Relaxed structures: amorphous Ag24Ge19S57

A learned potential made each cell by melting and quenching, and DFT then relaxed it at 0 K.

A cell of the glass, with its volume free (Ag24Ge19S57), relaxed in r2SCAN+rVV10:
100
Lattice="13.0012 0 0 0 13.0012 0 0 0 13.0012" pbc="T T T"
S 9.16 6.898 0.041
S 8.652 3.092 0.106
Ag 10.653 4.673 0.07
Ag 11.289 8.453 0.202
S 11.82 0.732 0.592
S 5.076 3.972 0.619
Ag 1.115 12.513 0.698
S 8.991 11.116 0.752
Ag 1.856 6.005 0.863
S 2.153 8.401 1.081
S 1.874 3.59 1.322
S 12.274 6.479 1.523
Ge 7.686 6.851 1.741
S 5.554 7.398 1.726
S 5.594 11.333 1.731
S 11.11 3.501 2.513
Ge 5.18 3.012 2.647
S 11.544 10.035 2.562
Ge 11.339 1.265 2.698
Ag 4.078 9.405 2.697
S 2.135 11.355 2.749
S 7.001 1.69 2.795
S 3.671 1.344 2.854
Ge 0.347 3.458 2.88
Ge 5.457 0.015 3.081
S 8.302 5.112 3.1
S 8.534 8.436 3.093
Ge 12.614 6.721 3.636
S 9.713 0.109 3.689
Ag 6.868 10.166 3.655
Ge 0.476 10.277 3.652
S 0.239 1.444 3.898
S 4.893 4.611 4.212
S 1.217 8.206 4.235
Ge 10.616 11.144 4.327
S 0.807 4.995 4.468
Ge 8.916 6.732 4.484
Ag 2.347 12.878 4.828
S 6.116 12.35 5.134
Ag 7.886 1.697 5.241
S 11.022 7.018 5.213
S 4.078 9.184 5.308
S 12.625 11.5 5.349
S 9.059 10.258 5.51
Ag 5.81 7.686 5.942
S 2.465 2.674 6.004
S 10.11 2.935 5.971
Ge 4.492 3.644 6.237
Ag 11.735 4.742 6.164
Ge 4.669 11.065 6.327
S 7.89 6.613 6.464
Ag 1.771 8.204 6.699
Ag 8.019 4.127 6.951
S 6.11 2.424 7.058
S 3.075 12.31 7.15
S 4.218 5.567 7.433
Ag 10.707 10.899 7.506
Ge 10.731 1.722 7.702
S 12.274 8.958 7.658
Ag 1.129 10.82 7.697
S 12.876 0.987 7.831
Ag 8.592 8.646 7.776
S 6.269 10.415 7.831
S 9.397 12.99 7.785
Ge 1.438 2.614 8.014
S 0.273 4.615 8.147
Ag 4.911 1.244 9.005
Ag 1.818 6.409 9.013
S 2.724 8.842 8.974
S 10.407 6.121 9.229
S 6.299 11.812 9.324
S 5.886 7.628 9.485
Ge 11.424 8.154 9.517
S 10.211 2.81 9.606
Ge 4.964 5.549 9.618
S 2.789 2.439 9.658
Ge 11.772 4.401 9.879
S 9.626 9.418 9.92
Ag 9.975 12.075 10.017
S 6.718 4.243 10.186
S -0.001 10.968 10.578
Ge 1.424 9.212 10.704
S 5.053 11.037 10.828
S 3.273 12.102 10.79
Ag 8.472 5.918 10.851
S 3.256 5.479 10.986
S 12.942 7.533 11.078
S 6.285 1.127 11.355
S 6.377 7.761 11.45
Ag 9.109 1.205 11.459
S 12.752 4.228 11.78
Ag 1.658 2.37 11.976
Ge 6.664 3.089 12.242
Ag 8.36 9.298 12.177
S 2.902 9.332 12.425
S 3.133 0.264 12.459
Ge 10.499 12.133 12.481
S 12.418 10.687 12.57
Ag 4.388 6.751 12.701
Ag 7.149 12.452 12.876

A cell of the glass, with its volume free (Ag24Ge19S57), relaxed in r2SCAN+rVV10:
100
Lattice="12.9575 0 0 0 12.9575 0 0 0 12.9575" pbc="T T T"
Ag 9.804 8.822 0.233
S 7.467 5.471 0.307
S 1.68 10.8 0.328
Ge 6.479 10.234 0.361
Ge 3.535 9.634 0.514
S 11.954 12.488 0.701
Ag 9.791 0.566 0.974
S 12.841 8.08 1.133
Ag 3.019 1.413 1.158
Ge 8.961 3.94 1.207
S 3.509 7.501 1.292
S 7.61 8.62 1.266
S 7.895 2.032 1.393
S 3.567 3.87 1.605
S 4.869 10.949 1.794
Ag 0.938 3.997 1.891
Ag 11.535 10.363 1.891
Ag 11.336 6.446 1.98
Ge 1.551 7.732 2.513
Ge 12.841 0.303 2.57
S 2.019 0.009 2.897
S 12.171 2.453 2.909
S 9.92 4.846 3.012
Ag 6.252 7.316 3.013
S 7.92 11.581 3.267
Ge 4.739 3.44 3.422
S 6.453 4.806 3.514
S 2.013 9.625 3.632
S 5.72 1.324 3.652
S 0.932 5.952 3.689
Ag 8.515 1.036 3.778
S 10.793 9.177 3.922
Ag 5.742 10.58 4.199
Ag 8.931 6.678 4.254
S 11.644 12.476 4.334
Ge 8.912 10.116 4.579
Ag 8.164 3.661 4.91
Ge 11.721 1.676 5.03
S 3.116 3.323 5.005
S 4.086 6.795 4.991
S 7.515 8.447 5.175
S 4.829 0.429 5.308
Ag 1.941 0.048 5.411
Ge 3.077 8.752 5.418
Ag 12.648 10.08 5.494
Ge 1.991 5.952 5.784
S 9.671 1.985 5.886
S 11.19 6.46 5.883
S 11.849 4.559 6.114
S 4.387 10.269 6.268
S 9.046 11.498 6.409
S 0.384 1.738 6.509
Ge 4.363 2.283 6.576
S 1.349 8.054 6.665
Ag 6.658 12.216 6.7
S 6.176 3.382 7.015
Ag 5.38 5.777 7.032
S 1.322 11.266 7.2
Ag 1.003 4.072 7.302
Ag 6.335 8.908 7.47
Ag 10.481 3.45 7.916
S 11.241 9.084 7.905
S 8.238 6.383 7.974
Ge 10.461 6.945 8.002
S 3.243 1.211 8.231
Ge 9.558 10.431 8.315
Ag 2.657 9.497 8.633
S 0.123 12.097 8.637
S 4.535 7.512 8.664
Ag 6.713 1.753 8.947
S 5.975 12.347 9.136
S 2.242 4.411 9.447
S 11.294 5.691 9.519
S 7.921 9.403 9.483
S 9.722 12.275 9.592
S 8.693 3.076 9.722
Ge 8.048 5.194 9.901
S 12.027 2.393 10.014
Ge 3.391 2.515 10.117
S 5.759 4.889 10.056
Ge 7.695 11.543 10.259
S 1.106 11.862 10.405
S 5.094 6.765 10.527
Ag 3.716 11.806 10.491
S 1.722 8.258 10.605
Ge 0.7 3.547 10.978
S 5.323 2.107 11.36
Ge 10.183 2.058 11.486
Ag 12.095 7.021 11.484
S 11.36 9.519 11.451
Ge 0.584 9.868 11.501
S 1.939 1.808 11.66
S 4.942 9.627 11.712
S 8.512 6.391 11.759
Ag 2.919 6.291 11.951
S 4.698 0.478 12.368
S 0.712 5.105 12.523
S 7.869 11.765 12.469
S 10.658 3.899 12.764
Ag 5.269 4.287 12.822

A cell of the glass, with its volume free (Ag24Ge19S57), relaxed in r2SCAN+rVV10:
100
Lattice="13.0443 0 0 0 13.0443 0 0 0 13.0443" pbc="T T T"
Ag 12.188 4.884 0.062
S 4.078 1.741 0.524
Ag 4.792 7.885 0.515
Ag 6.042 13.029 0.554
S 6.707 3.988 0.741
S 12.015 0.046 0.801
S 10.252 6.598 0.772
S 9.553 10.031 0.788
S 7.033 6.015 0.954
S 12.83 9.736 1.112
S 4.518 11.099 1.056
Ag 2.143 12.053 1.342
Ge 10.715 1.732 1.503
Ge 11.22 11.181 1.671
S 8.652 0.963 2.05
Ge 2.73 5.587 1.953
S 3.12 7.686 2.311
S 0.557 5.128 2.357
Ge 3.765 2.178 2.734
S 1.608 1.572 2.827
S 7.352 11.024 3.075
Ag 7.197 2.789 3.238
S 4.05 4.334 3.261
Ag 1.133 8.886 3.26
S 11.374 2.523 3.548
S 2.345 11.167 3.609
Ge 0.469 3.284 3.688
S 8.573 7.784 3.685
S 10.939 11.691 3.826
Ge 8.85 12.53 3.76
S 5.297 1.135 3.868
S 11.187 5.762 4.384
Ag 4.834 11.745 4.359
S 5.204 9.124 4.661
Ge 7.459 9.409 4.676
S 7.723 4.509 5.047
S 12.255 8.785 4.966
S 1.092 11.94 5.012
Ge 9.114 6.218 5.219
S 3.005 6.301 5.301
Ag 9.467 2.683 5.488
S 8.351 0.405 5.636
S 12.448 6.794 5.57
S 0.565 3.624 5.909
S 2.026 0.374 5.976
Ag 10.528 10.341 6.195
S 2.515 8.009 6.339
S 4.171 3.11 6.652
Ge 2.535 4.539 6.667
S 8.144 9.897 6.654
Ge 4.687 8.623 6.801
Ag 6.507 11.886 6.828
Ag 0.236 9.921 6.859
S 11.522 12.902 6.912
Ag 6.389 4.194 7.219
Ag 3.598 12.102 7.167
S 9.502 6.953 7.296
S 5.814 6.942 7.666
S 10.59 3.126 7.833
Ag 0.645 7.392 8.078
Ag 8.408 2.042 8.201
S 4.749 10.277 8.193
Ag 9.608 12.24 8.236
S 6.278 0.905 8.346
Ge 9.719 5.065 8.505
Ge 12.922 12.902 8.564
S 1.978 5.263 8.73
S 1.241 11.118 8.716
Ag 3.786 1.631 8.76
S 1.27 1.589 9.072
Ag 4.652 5.325 9.212
S 7.706 4.784 9.368
S 8.117 11.03 9.686
Ag 2.996 7.5 9.763
Ag 5.991 7.994 9.825
Ag 0.103 4.05 10.098
Ge 12.192 7.482 10.063
Ge 6.748 12.697 10.128
S 11.055 5.465 10.265
S 11.755 0.074 10.523
Ag 10.44 2.316 10.46
S 4.931 3.273 10.564
S 4.619 12.292 10.655
S 10.61 8.946 10.82
Ag 7.668 2.948 10.951
Ge 0.743 10.466 11.084
Ge 0.646 1.104 11.237
S 2.747 9.202 11.519
S 7.738 0.679 11.861
S 6.286 9.031 11.955
Ge 4.588 10.461 11.963
Ag 8.988 11.425 11.989
S 1.821 12.399 11.987
S 0.093 7.163 12.141
S 0.88 2.95 12.29
Ge 4.667 3.691 12.67
S 8.531 6.506 12.675
S 3.286 5.418 12.811
Ge 11.265 8.501 12.913
S 10.303 3.155 12.961

A cell of the glass, with its volume free (Ag24Ge19S57), relaxed in r2SCAN+rVV10:
100
Lattice="13.0616 0 0 0 13.0616 0 0 0 13.0616" pbc="T T T"
Ge 11.3 6.344 0.256
Ag 9.185 9.583 0.405
S 2.558 2.919 0.477
S 11.884 8.589 0.669
Ge 2.892 5.148 0.757
S 3.689 12.82 0.799
S 3.78 8.917 0.858
Ge 4.792 10.849 0.917
Ag 0.237 0.159 0.982
Ag 1.299 8.593 1.256
S 0.87 2.442 1.628
Ge 9.152 2.473 1.644
Ge 6.008 3.44 1.558
S 11.254 11.688 1.801
S 4.902 5.36 1.875
S 8.133 0.467 2.027
S 7.985 4.231 2.232
S 1.624 6.19 2.231
S 10.784 5.822 2.302
S 8.43 9.195 2.809
Ge 4.368 0.068 2.93
S 7.013 7.72 2.914
Ge 10.119 0.041 3.035
S 10.918 2.145 2.959
Ag 12.847 4.64 2.995
S 5.687 11.303 2.958
S 5.243 2.121 3.194
S 1.707 10.406 3.178
Ag 10.668 8.081 3.448
Ag 4.77 8.667 3.471
Ge 11.574 10.459 3.854
Ag 1.181 1.299 4.044
Ag 3.171 6.239 4.123
S 0.484 11.565 4.39
S 2.549 9.084 4.566
Ag 7.743 10.944 4.652
S 3.272 0.133 4.812
S 10.053 12.004 4.948
S 0.328 3.478 5.099
Ag 6.966 6.934 5.3
S 10.245 5.284 5.607
S 11.54 6.88 5.675
S 4.625 6.37 6.057
S 7.236 4.156 6.153
S 8.583 8.726 6.234
Ag 2.981 11.008 6.169
Ge 11.605 3.628 6.329
S 5.742 10.608 6.311
S 10.091 1.966 6.46
S 3.721 2.804 6.728
Ge 5.191 4.438 7.032
Ge 10.462 8.017 7.311
S 12.868 12.626 7.311
S 1.069 1.161 7.358
S 7.161 0.774 7.466
Ge 8.259 2.709 7.54
S 11.69 9.9 7.507
S 1.367 7.308 7.687
Ge 6.961 9.429 7.704
Ag 4.848 12.488 7.745
Ag 3.827 7.785 8.095
S 12.013 4.067 8.502
Ge 0.511 9.175 8.473
S 1.902 10.978 8.528
Ag 11.035 0.14 8.879
S 6.239 7.7 8.875
Ge 3.759 2.662 8.968
Ge 8.628 12.862 8.975
Ge 0.339 2.398 9.087
S 9.922 6.955 9.108
S 5.267 4.327 9.266
S 7.709 10.749 9.342
S 3.504 9.896 9.484
S 8.693 3.669 9.568
S 3.946 0.605 9.764
Ag 2.038 6.13 9.758
S 2.006 3.556 10.029
Ag 12.146 6.147 9.995
Ag 9.539 9.071 10.236
Ag 5.241 11.416 10.457
S 12.566 1.101 10.649
S 0.164 8.549 10.617
Ag 1.739 12.821 10.675
S 7.407 0.406 10.911
Ag 6.628 8.472 11.172
Ge 7.962 2.495 11.328
S 10.382 10.965 11.539
Ag 2.748 8.723 11.581
S 3.443 6.122 11.886
Ge 12.352 10.093 12.037
S 9.414 6.085 12.051
S 12.873 5.282 12.236
S 6.02 3.223 12.34
Ag 5.878 6.093 12.446
Ag 12.513 2.771 12.544
S 6.443 10.63 12.532
S 9.847 2.55 12.588
S 1.02 11.311 12.616
Ag 8.442 12.257 12.915
S 8 7.213 12.994

A cell of the glass, with its volume free (Ag24Ge19S57), relaxed in r2SCAN+rVV10:
100
Lattice="13.0324 0 0 0 13.0324 0 0 0 13.0324" pbc="T T T"
S 2.295 6.875 0.159
Ge 0.944 8.719 0.241
S 2.808 3.579 0.39
Ag 4.262 1.408 0.471
S 12.764 0.865 0.588
S 7.345 11.43 0.772
Ge 8.134 0.462 1.145
S 6.093 5.321 1.264
S 6.53 1.948 1.444
Ge 5.411 7.456 1.439
S 12.855 5.229 1.56
Ge 4.038 4.569 1.808
S 10.055 7.444 1.856
Ag 11.133 10.14 1.92
S 3.164 6.824 2
Ag 0.771 3.031 2.099
S 9.476 3.908 2.077
S 0.51 9.445 2.297
S 2.368 0.994 2.497
Ag 1.825 11.61 2.463
Ge 10.973 5.512 2.575
S 4.272 10.49 2.671
Ag 12.198 12.808 2.808
S 9.474 0.318 2.943
S 6.218 8.358 3.364
S 9.173 10.12 3.54
Ge 10.063 2.426 3.632
Ag 6.895 3.495 3.588
Ag 2.55 8.91 3.829
S 4.307 3.85 3.916
S 12.212 2.45 4.066
Ge 9.534 7.877 4.056
Ge 3.584 1.667 4.179
S 7.447 6.883 4.156
S 5.512 0.453 4.293
Ge 4.647 11.419 4.635
S 10.948 6.199 4.771
S 12.13 11.559 5.052
S 8.658 2.867 5.301
Ge 10.023 10.97 5.459
S 3.69 7.619 5.723
S 2.741 11.565 5.741
S 6.103 10.405 6.045
Ag 12.356 0.839 6.072
S 2.496 1.99 6.076
S 0.429 8.611 6.095
Ag 6.597 6.055 6.281
Ag 6.715 1.294 6.419
Ag 9.656 4.869 6.494
S 9.8 8.882 6.456
S 8.795 12.375 6.594
S 5.765 3.798 6.858
S 1.416 5.12 7.008
Ge 1.899 7.288 7.078
Ge 4.805 9 7.179
Ge 3.074 0.187 7.321
Ag 9.712 1.589 7.464
Ag 12.996 11.576 7.451
S 11.963 2.774 7.566
Ge 11.758 8.49 7.592
S 5.078 0.438 8.249
S 6.203 7.688 8.276
S 2.839 4.597 8.383
S 11.473 6.534 8.485
S 3.225 9.772 8.609
Ag 10.116 11.751 8.617
Ge 6.778 3.949 8.749
S 8.512 5.456 8.661
S 1.532 12.861 8.771
S 11.877 10.027 9.128
S 2.57 7.896 9.155
Ag 7.395 9.441 9.42
S 8.161 2.278 9.506
Ge 12.415 2.308 9.636
Ag 10.079 7.933 10.077
S 11.734 0.234 10.181
S 8.021 11.715 10.199
S 1.914 4.557 10.259
Ag 4.481 1.902 10.41
Ge 9.275 4.104 10.358
S 5.363 4.302 10.434
Ag 5.602 12.018 10.401
S 1.483 2.578 10.531
Ag 13.024 6.121 10.496
Ag 5.396 6.898 10.628
S 11.392 3.781 10.998
S 3.711 12.896 11.712
S 8.497 8.532 11.799
S 1.811 10.151 11.852
S 12.347 7.999 11.973
S 8.52 5.094 12.122
Ge 8.634 10.707 12.085
Ge 11.114 0.221 12.339
Ag 6.475 3.177 12.34
S 9.228 1.362 12.474
Ag 10.638 6.329 12.47
S 5.363 8.496 12.561
Ag 4.208 10.652 12.569
S 10.828 11.039 12.581
Ag 1.335 12.427 12.555

A cell of the glass, with its volume free (Ag24Ge19S57), relaxed in r2SCAN+rVV10:
100
Lattice="13.103 0 0 0 13.103 0 0 0 13.103" pbc="T T T"
Ag 1.18 8.125 0.035
S 10.078 4.325 0.132
S 6.399 4.026 0.401
S 11.98 1.001 0.624
Ag 5.105 9.457 0.579
Ge 12.016 5.482 0.706
Ge 8.194 5.289 0.932
S 9.92 10.24 1.028
Ag 7.626 13.03 0.995
Ag 2.499 4.856 1.055
Ge 1.083 0.717 1.321
S 3.007 8.834 1.651
Ge 8.412 8.712 1.795
S 4.579 0.048 1.862
Ge 11.372 8.741 1.898
Ag 10.585 12.591 2.024
Ag 3.077 11.151 2.332
S 1.924 2.627 2.439
Ge 5.76 4.537 2.527
S 4.193 6.042 2.543
Ag 1.471 7.054 2.679
S 6.526 9.26 2.734
S 12.74 5.354 2.785
S 7.776 5.362 3.115
S 9.866 7.59 3.098
S 0.013 9.29 3.092
Ge 3.751 1.561 3.242
S 1.069 12.549 3.163
S 10.685 2.78 3.259
S 8.467 12.828 3.323
Ag 5.934 11.72 3.442
S 5.379 2.889 4.02
Ge 12.279 11.428 3.953
Ge 9.327 1.433 4.393
Ag 3.504 6.446 4.942
Ge 12.204 2.426 4.965
S 2.991 10.082 5.042
S 3.002 0.675 5.192
Ag 12.203 5.921 5.241
Ag 7.287 8.38 5.172
S 4.418 8.709 5.618
S 10.948 0.504 5.702
S 1.547 5.176 5.702
S 9.283 4.323 5.908
S 6.298 12.087 5.896
S 8.181 2.616 5.971
S 6.547 6.133 6.016
Ag 1.503 2.433 6.051
S 12.102 8.253 6.109
S 8.914 9.975 6.24
S 0.126 11.814 6.348
Ag 4.841 4.212 6.477
S 11.202 3.966 6.552
Ge 4.686 0.21 6.652
Ge 2.07 10.922 6.904
Ge 10.167 8.632 7.336
Ag 6.292 10.015 7.332
S 5.408 1.991 7.703
Ag 10.905 1.509 7.888
Ge 1.555 5.138 7.93
Ag 3.928 7.913 8.026
Ge 7.34 6.405 8.057
Ge 13.026 8.273 8.148
S 9.564 6.691 8.213
S 3.391 12.224 8.171
Ag 3.164 2.426 8.474
S 0.852 3.066 8.466
S 3.649 5.456 8.488
S 1.86 9.323 8.503
Ag 11.868 11.927 8.531
S 8.182 0.169 8.947
S 0.063 6.32 9.149
S 6.32 8.13 9.062
S 11.378 9.412 9.145
S 7.294 4.489 9.216
S 7.652 11.364 9.478
S 10.788 2.499 10.063
Ag 5.372 5.01 10.591
S 0.873 0.437 10.729
Ge 9.474 0.863 10.728
S 4.318 2.589 10.731
Ag 9.106 4.395 10.866
S 6.118 11.557 10.906
S 10.632 12.053 10.959
Ag 6.075 1.012 11.125
Ag 0.134 2.796 11.167
S 2.902 7.54 11.335
S 4.083 9.213 11.331
Ag 6.3 7.584 11.534
Ge 12.485 12.599 12.074
S 8.186 1.59 12.338
S 4.03 6.146 12.261
Ge 2.635 0.219 12.416
S 3.139 2.525 12.38
S 0.519 4.787 12.487
Ag 2.571 10.747 12.534
S 6.825 11.016 12.756
S 8.218 7.341 13.047
S 0.131 10.786 12.967
S 11.852 7.634 13.094
